Relaxed structures from a DFT study of Rh on Si's site in SiGe (F-43m); an ordered alloy

They can include metastable forms, forms that only their symmetry keeps from distorting, and reference structures, such as a clean host or a free molecule. Many lattices were held, and may come from another functional. Learned potentials proposed many of the starting structures, and made any amorphous part.

A supercell with the defect (108 Ge, 1 Rh and 107 Si atoms, charge +1), relaxed in r2SCAN:
216
Lattice="-0.0001 0 -16.6403 16.6402 0 0.0001 0 -16.6402 0" pbc="T T T"
Ge 2.775 -13.857 -16.639
Ge 13.868 -13.868 -16.636
Ge 16.638 -5.556 -16.637
Ge 5.54 -5.54 -16.638
Ge 13.857 -2.775 -16.638
Ge 0.004 -0.004 -16.636
Ge 5.556 0.002 -16.637
Si 1.408 -15.253 -15.252
Si 12.479 -15.255 -15.256
Si 9.707 -12.478 -15.253
Si 15.255 -12.479 -15.256
Si 1.386 -9.706 -15.253
Si 6.933 -9.704 -15.254
Si 12.478 -9.707 -15.254
Si 4.157 -6.932 -15.256
Si 9.704 -6.933 -15.254
Si 1.367 -4.153 -15.261
Si 6.932 -4.157 -15.256
Si 4.153 -1.367 -15.261
Si 9.706 -1.387 -15.253
Si 15.253 -1.408 -15.252
Si 6.939 -15.25 -15.249
Si 4.164 -12.475 -15.25
Si 15.25 -6.939 -15.249
Si 12.475 -4.164 -15.25
Ge 2.776 -16.639 -13.857
Ge 13.868 -16.635 -13.867
Ge 5.548 -13.866 -13.865
Ge 11.094 -13.866 -13.866
Ge 16.635 -13.868 -13.867
Ge 2.774 -11.091 -13.866
Ge 8.32 -11.092 -13.867
Ge 13.866 -11.094 -13.866
Ge 0.001 -8.322 -13.865
Ge 5.547 -8.318 -13.867
Ge 11.091 -8.32 -13.867
Ge 2.776 -5.541 -13.873
Ge 8.317 -5.547 -13.867
Ge 13.866 -5.548 -13.865
Ge -0.002 -2.776 -13.857
Ge 5.54 -2.776 -13.873
Ge 11.091 -2.774 -13.866
Ge 8.322 -0.001 -13.865
Si 9.706 -15.254 -12.48
Si 15.255 -15.255 -12.478
Si 4.165 -15.25 -12.475
Si 1.393 -12.481 -12.482
Si 6.934 -12.478 -12.48
Si 12.48 -12.48 -12.48
Si 4.16 -9.704 -12.48
Si 9.706 -9.706 -12.48
Si 15.254 -9.707 -12.48
Si 1.384 -6.928 -12.486
Si 6.933 -6.933 -12.481
Si 12.478 -6.934 -12.48
Si 4.157 -4.157 -12.482
Si 9.704 -4.16 -12.48
Si 15.25 -4.165 -12.475
Si 1.386 -1.386 -12.476
Si 6.928 -1.384 -12.486
Si 12.481 -1.393 -12.482
Ge 11.096 -16.637 -11.094
Ge 2.774 -13.867 -11.091
Ge 8.321 -13.866 -11.093
Ge 13.866 -13.866 -11.092
Ge 5.546 -11.092 -11.093
Ge 11.093 -11.093 -11.093
Ge 16.637 -11.096 -11.094
Ge 2.772 -8.317 -11.097
Ge 8.32 -8.32 -11.094
Ge 13.865 -8.321 -11.093
Ge 0.001 -5.548 -11.092
Ge 5.547 -5.547 -11.096
Ge 11.092 -5.546 -11.093
Ge 2.774 -2.774 -11.091
Ge 8.316 -2.773 -11.097
Ge 13.867 -2.774 -11.09
Ge 0.001 -0.001 -11.09
Ge 5.548 -0.001 -11.092
Si 1.386 -15.252 -9.706
Si 6.933 -15.254 -9.707
Si 12.48 -15.254 -9.706
Si 4.16 -12.479 -9.706
Si 9.707 -12.48 -9.707
Si 15.254 -12.48 -9.706
Si 1.389 -9.705 -9.708
Si 6.934 -9.706 -9.707
Si 12.48 -9.707 -9.707
Si 4.16 -6.933 -9.71
Si 9.706 -6.933 -9.707
Si 15.253 -6.934 -9.707
Si 1.386 -4.16 -9.707
Si 6.933 -4.16 -9.71
Si 12.478 -4.16 -9.706
Si 4.16 -1.386 -9.707
Si 9.705 -1.39 -9.708
Si 15.252 -1.386 -9.706
Ge 8.319 -16.638 -8.318
Ge 0.001 -13.867 -8.32
Ge 5.547 -13.866 -8.32
Ge 11.093 -13.866 -8.32
Ge 2.773 -11.096 -8.318
Ge 8.32 -11.093 -8.321
Ge 13.866 -11.094 -8.32
Ge 5.546 -8.32 -8.322
Ge 11.093 -8.321 -8.32
Ge 16.637 -8.32 -8.318
Ge 2.774 -5.548 -8.323
Ge 8.32 -5.546 -8.322
Ge 13.865 -5.548 -8.32
Ge 0.001 -2.774 -8.323
Ge 5.548 -2.774 -8.323
Ge 11.095 -2.773 -8.318
Ge 2.774 -0.001 -8.323
Ge 13.867 0 -8.32
Si 4.157 -15.255 -6.934
Si 9.707 -15.254 -6.934
Si 15.251 -15.251 -6.936
Si 1.384 -12.481 -6.932
Si 6.934 -12.48 -6.933
Si 12.479 -12.48 -6.934
Si 4.16 -9.707 -6.935
Si 9.707 -9.707 -6.934
Si 15.253 -9.707 -6.933
Si 1.393 -6.932 -6.933
Si 6.934 -6.934 -6.935
Si 12.48 -6.934 -6.933
Si 4.164 -4.164 -6.939
Si 9.707 -4.16 -6.935
Si 15.255 -4.158 -6.934
Si 1.386 -1.386 -6.937
Si 6.931 -1.393 -6.932
Si 12.482 -1.384 -6.932
Ge 2.775 -2.776 -5.556
Ge 0 0 -5.552
Ge 5.546 -16.635 -5.546
Ge 2.777 -13.868 -5.545
Ge 8.321 -13.866 -5.548
Ge 13.866 -13.866 -5.547
Ge 0.001 -11.094 -5.546
Ge 5.548 -11.094 -5.548
Ge 11.093 -11.094 -5.547
Ge 2.774 -8.323 -5.547
Ge 8.321 -8.321 -5.548
Ge 13.866 -8.322 -5.548
Ge 5.548 -5.548 -5.547
Ge 11.094 -5.548 -5.548
Ge 16.634 -5.547 -5.546
Ge 8.323 -2.774 -5.546
Ge 13.868 -2.777 -5.545
Ge 11.094 -0.001 -5.546
Si 1.373 -15.257 -4.157
Si 6.935 -15.255 -4.158
Si 12.478 -15.251 -4.163
Si 4.158 -12.479 -4.158
Si 9.707 -12.48 -4.16
Si 15.251 -12.478 -4.163
Si 1.386 -9.707 -4.161
Si 6.933 -9.707 -4.16
Si 12.48 -9.707 -4.16
Si 4.165 -6.939 -4.164
Si 9.706 -6.934 -4.16
Si 15.255 -6.936 -4.158
Si 1.407 -4.162 -4.161
Si 6.938 -4.165 -4.164
Si 12.479 -4.158 -4.158
Si 4.161 -1.408 -4.16
Si 9.707 -1.386 -4.161
Si 15.257 -1.373 -4.157
Ge 0 -13.861 -2.774
Ge 5.547 -13.868 -2.779
Ge 11.094 -13.867 -2.773
Ge 2.774 -11.091 -2.773
Ge 8.319 -11.096 -2.776
Ge 13.867 -11.094 -2.772
Ge 0.001 -8.324 -2.772
Ge 5.548 -8.322 -2.772
Ge 11.096 -8.32 -2.776
Ge 2.776 -5.556 -2.775
Ge 8.322 -5.548 -2.772
Ge 13.868 -5.547 -2.779
Ge 0.003 -2.779 -2.77
Ge 5.556 -2.776 -2.775
Ge 11.091 -2.774 -2.772
Ge 2.778 -0.004 -2.769
Ge 8.324 -0.001 -2.772
Ge 13.861 0 -2.774
Si 4.162 -15.253 -1.366
Si 9.707 -15.252 -1.387
Si 15.257 -15.257 -1.4
Si 1.386 -12.476 -1.387
Si 6.932 -12.481 -1.381
Si 12.482 -12.482 -1.39
Si 4.16 -9.706 -1.387
Si 9.705 -9.705 -1.384
Si 15.252 -9.707 -1.387
Si 1.386 -6.937 -1.387
Si 6.928 -6.928 -1.389
Si 12.481 -6.932 -1.381
Si 4.152 -4.153 -1.406
Si 9.706 -4.16 -1.387
Si 15.253 -4.162 -1.365
Rh 1.369 -1.37 -1.404
Si 6.937 -1.386 -1.387
Si 12.476 -1.386 -1.387
Ge 8.323 -13.867 0.001
Ge 0.001 -11.091 0.001
Ge 5.548 -11.091 0.001
Ge 11.096 -11.096 -0.001
Ge 2.774 -8.323 0.001
Ge 8.316 -8.317 -0.001
Ge 13.867 -8.323 0.001
Ge 11.091 -5.548 0.001
Ge 8.323 -2.774 0
Ge 2.748 -2.748 -0.025
Ge 11.091 -0.001 0.001
